Relaxed structures: Im-3m Nb(110) on R-3m Sb(01-15)

21 cells of Nb(110) on 5 of Sb(01-15), with [001] along [31-4-1]; the film is strained by −0.1% and −1.8% in the plane and +1.7% along its normal. The learned potential PET-MAD placed the film on the substrate, for up to three pairs of terminations. DFT then relaxed up to 6 Å on each side of the interface, with the rest of the substrate held and the rest of the film rigid, and the same atoms of each slab alone.

The interface (Nb105Sb60), relaxed in r2SCAN+rVV10:
165
Lattice="-6.4945 -7.3031 0 15.1538 -7.3031 0 0 0 35.84" pbc="T T F"
Sb 4.332 -11.33 7.126
Sb 8.661 -11.33 7.126
Sb -2.163 -4.027 7.126
Sb 2.167 -4.027 7.126
Sb 6.497 -4.027 7.126
Sb 6.496 -13.11 7.836
Sb -4.328 -5.806 7.836
Sb 0.002 -5.806 7.836
Sb 4.332 -5.806 7.836
Sb 8.661 -5.807 7.836
Sb -2.17 -8.277 8.947
Sb 2.16 -8.277 8.947
Sb 6.49 -8.277 8.947
Sb 10.819 -8.277 8.947
Sb -0.005 -0.974 8.947
Sb -0.004 -10.05 9.688
Sb 4.326 -10.05 9.688
Sb 8.656 -10.05 9.688
Sb -2.168 -2.747 9.688
Sb 2.161 -2.747 9.688
Sb 6.488 -12.43 10.707
Sb -4.336 -5.127 10.707
Sb -0.006 -5.127 10.707
Sb 4.323 -5.127 10.707
Sb 8.653 -5.127 10.707
Sb 8.653 -14.217 11.487
Sb -2.171 -6.914 11.487
Sb 2.159 -6.914 11.487
Sb 6.489 -6.914 11.487
Sb 10.818 -6.914 11.487
Sb -0.008 -9.231 12.745
Sb 13.026 -9.632 12.843
Sb 2.076 -1.931 12.768
Sb 8.735 -9.591 12.932
Sb 4.466 -9.349 12.894
Sb 4.306 -3.611 13.403
Sb 2.11 -10.974 13.46
Sb 0.166 -3.854 13.558
Sb 10.864 -11.345 13.681
Sb 6.659 -11.357 13.789
Sb 6.357 -5.911 14.414
Sb 9.025 -7.156 14.503
Sb 8.546 -13.762 14.594
Sb 3.758 -7.215 14.648
Sb 12.39 -7.55 14.696
Sb -1.343 -9.326 17.034
Sb -3.566 -7.251 16.983
Sb 0.771 -6.919 17.049
Sb -1.489 -4.835 16.99
Sb 2.911 -4.474 17.043
Sb 0.72 -2.356 16.997
Sb 4.606 -12.567 17.056
Sb 2.311 -10.466 17.131
Sb 6.788 -10.318 17.056
Sb 10.323 -11.225 17.216
Sb 4.519 -8.192 17.238
Sb 8.975 -7.908 17.201
Sb 12.507 -8.775 17.319
Sb 6.451 -5.417 17.314
Sb 8.104 -13.505 17.416
Nb -0.973 -3.032 19.35
Nb 6.372 -12.025 19.416
Nb 8.536 -9.615 19.423
Nb 0.22 -8.574 19.422
Nb 10.72 -7.133 19.368
Nb 2.381 -6.157 19.407
Nb -3.149 -5.464 19.378
Nb 4.571 -3.736 19.364
Nb 1.203 -0.587 19.371
Nb 2.935 -8.889 19.511
Nb -2.547 -8.251 19.485
Nb 7.908 -6.79 19.507
Nb 5.088 -6.492 19.504
Nb -0.395 -5.785 19.481
Nb 7.315 -3.979 19.531
Nb 1.78 -3.36 19.482
Nb 9.243 -12.362 19.623
Nb 3.582 -11.684 19.568
Nb 11.351 -9.961 19.557
Nb 5.774 -9.27 19.601
Nb 13.539 -7.532 19.596
Nb 8.116 -13.621 21.847
Nb 10.288 -11.173 21.841
Nb 7.479 -10.832 21.834
Nb -0.887 -9.788 21.834
Nb 12.44 -8.755 21.825
Nb 9.638 -8.38 21.797
Nb 6.853 -8.039 21.846
Nb 1.28 -7.343 21.835
Nb -1.478 -7.005 21.835
Nb -4.238 -6.684 21.809
Nb 11.807 -5.963 21.816
Nb 9.006 -5.612 21.845
Nb 3.454 -4.911 21.823
Nb 0.681 -4.574 21.829
Nb -2.078 -4.237 21.796
Nb 2.854 -2.148 21.829
Nb 0.094 -1.81 21.799
Nb 4.687 -10.483 21.867
Nb 1.883 -10.114 21.874
Nb 4.047 -7.685 21.855
Nb 6.211 -5.254 21.852
Nb 9.18 -12.4 24.186
Nb 6.396 -12.052 24.186
Nb 3.613 -11.704 24.186
Nb 11.345 -9.966 24.186
Nb 8.561 -9.618 24.186
Nb 5.778 -9.27 24.186
Nb 2.995 -8.922 24.186
Nb 0.211 -8.575 24.186
Nb -2.572 -8.227 24.186
Nb 13.509 -7.531 24.186
Nb 10.726 -7.183 24.186
Nb 7.943 -6.836 24.186
Nb 5.159 -6.488 24.186
Nb 2.376 -6.14 24.186
Nb -0.407 -5.792 24.186
Nb -3.191 -5.445 24.186
Nb 7.324 -4.054 24.186
Nb 4.541 -3.706 24.186
Nb 1.757 -3.358 24.186
Nb -1.026 -3.01 24.186
Nb 1.139 -0.576 24.186
Nb 8.095 -13.618 26.562
Nb 10.26 -11.184 26.562
Nb 7.476 -10.836 26.562
Nb 4.693 -10.488 26.562
Nb 1.91 -10.14 26.562
Nb -0.874 -9.793 26.562
Nb 12.425 -8.749 26.562
Nb 9.641 -8.402 26.562
Nb 6.858 -8.054 26.562
Nb 4.075 -7.706 26.562
Nb 1.291 -7.358 26.562
Nb -1.492 -7.011 26.562
Nb -4.276 -6.663 26.562
Nb 11.806 -5.967 26.562
Nb 9.023 -5.62 26.562
Nb 6.239 -5.272 26.562
Nb 3.456 -4.924 26.562
Nb 0.673 -4.576 26.562
Nb -2.111 -4.229 26.562
Nb 2.838 -2.142 26.562
Nb 0.054 -1.794 26.562
Nb 9.178 -12.404 28.816
Nb 6.394 -12.056 28.816
Nb 3.611 -11.708 28.816
Nb 11.342 -9.97 28.816
Nb 8.559 -9.622 28.816
Nb 5.776 -9.274 28.816
Nb 2.992 -8.926 28.816
Nb 0.209 -8.579 28.816
Nb -2.574 -8.231 28.816
Nb 13.507 -7.535 28.816
Nb 10.724 -7.188 28.816
Nb 7.941 -6.84 28.816
Nb 5.157 -6.492 28.816
Nb 2.374 -6.144 28.816
Nb -0.41 -5.796 28.816
Nb -3.193 -5.449 28.816
Nb 7.322 -4.058 28.816
Nb 4.539 -3.71 28.816
Nb 1.755 -3.362 28.816
Nb -1.028 -3.014 28.816
Nb 1.137 -0.58 28.816

The strained slab of Im-3m Nb(110) alone (Nb105), relaxed in r2SCAN+rVV10:
105
Lattice="-6.4945 -7.3031 0 15.1538 -7.3031 0 0 0 22.4" pbc="T T F"
Nb 8.923 -12.095 6.572
Nb 6.14 -11.747 6.572
Nb 3.357 -11.4 6.572
Nb 11.088 -9.661 6.572
Nb 8.305 -9.313 6.572
Nb 5.521 -8.965 6.572
Nb 2.738 -8.617 6.572
Nb -0.045 -8.27 6.572
Nb -2.829 -7.922 6.572
Nb -5.612 -7.574 6.572
Nb 13.253 -7.226 6.572
Nb 10.47 -6.879 6.572
Nb 7.686 -6.531 6.572
Nb 4.903 -6.183 6.572
Nb 2.119 -5.835 6.572
Nb -0.664 -5.488 6.572
Nb -3.447 -5.14 6.572
Nb 7.068 -3.749 6.572
Nb 4.284 -3.401 6.572
Nb 1.501 -3.053 6.572
Nb -1.282 -2.705 6.572
Nb 7.841 -13.309 8.825
Nb 10.005 -10.875 8.825
Nb 7.222 -10.527 8.825
Nb 4.439 -10.18 8.825
Nb 1.655 -9.832 8.825
Nb -1.128 -9.484 8.825
Nb 12.17 -8.441 8.825
Nb 9.387 -8.093 8.825
Nb 6.604 -7.745 8.825
Nb 3.82 -7.397 8.825
Nb 1.037 -7.05 8.825
Nb -1.747 -6.702 8.825
Nb -4.53 -6.354 8.825
Nb 11.552 -5.659 8.825
Nb 8.768 -5.311 8.825
Nb 5.985 -4.963 8.825
Nb 3.202 -4.615 8.825
Nb 0.418 -4.268 8.825
Nb -2.365 -3.92 8.825
Nb 2.583 -1.833 8.825
Nb -0.2 -1.485 8.825
Nb 8.925 -12.092 11.197
Nb 6.142 -11.744 11.197
Nb 3.358 -11.396 11.197
Nb 11.09 -9.658 11.197
Nb 8.307 -9.31 11.197
Nb 5.523 -8.962 11.197
Nb 2.74 -8.614 11.197
Nb -0.044 -8.266 11.197
Nb -2.827 -7.919 11.197
Nb -5.61 -7.571 11.197
Nb 13.255 -7.223 11.197
Nb 10.471 -6.875 11.197
Nb 7.688 -6.528 11.197
Nb 4.905 -6.18 11.197
Nb 2.121 -5.832 11.197
Nb -0.662 -5.484 11.197
Nb -3.445 -5.136 11.197
Nb 7.069 -3.745 11.197
Nb 4.286 -3.398 11.197
Nb 1.503 -3.05 11.197
Nb -1.281 -2.702 11.197
Nb 7.84 -13.31 13.574
Nb 10.005 -10.876 13.574
Nb 7.222 -10.528 13.574
Nb 4.438 -10.18 13.574
Nb 1.655 -9.832 13.574
Nb -1.128 -9.485 13.574
Nb 12.17 -8.441 13.574
Nb 9.386 -8.094 13.574
Nb 6.603 -7.746 13.574
Nb 3.82 -7.398 13.574
Nb 1.036 -7.05 13.574
Nb -1.747 -6.702 13.574
Nb -4.53 -6.355 13.574
Nb 11.551 -5.659 13.574
Nb 8.768 -5.311 13.574
Nb 5.985 -4.964 13.574
Nb 3.201 -4.616 13.574
Nb 0.418 -4.268 13.574
Nb -2.365 -3.92 13.574
Nb 2.583 -1.834 13.574
Nb -0.201 -1.486 13.574
Nb 8.923 -12.096 15.828
Nb 6.139 -11.748 15.828
Nb 3.356 -11.4 15.828
Nb 11.088 -9.662 15.828
Nb 8.304 -9.314 15.828
Nb 5.521 -8.966 15.828
Nb 2.738 -8.618 15.828
Nb -0.046 -8.271 15.828
Nb -2.829 -7.923 15.828
Nb -5.613 -7.575 15.828
Nb 13.252 -7.227 15.828
Nb 10.469 -6.88 15.828
Nb 7.686 -6.532 15.828
Nb 4.902 -6.184 15.828
Nb 2.119 -5.836 15.828
Nb -0.664 -5.488 15.828
Nb -3.448 -5.141 15.828
Nb 7.067 -3.75 15.828
Nb 4.284 -3.402 15.828
Nb 1.501 -3.054 15.828
Nb -1.283 -2.706 15.828
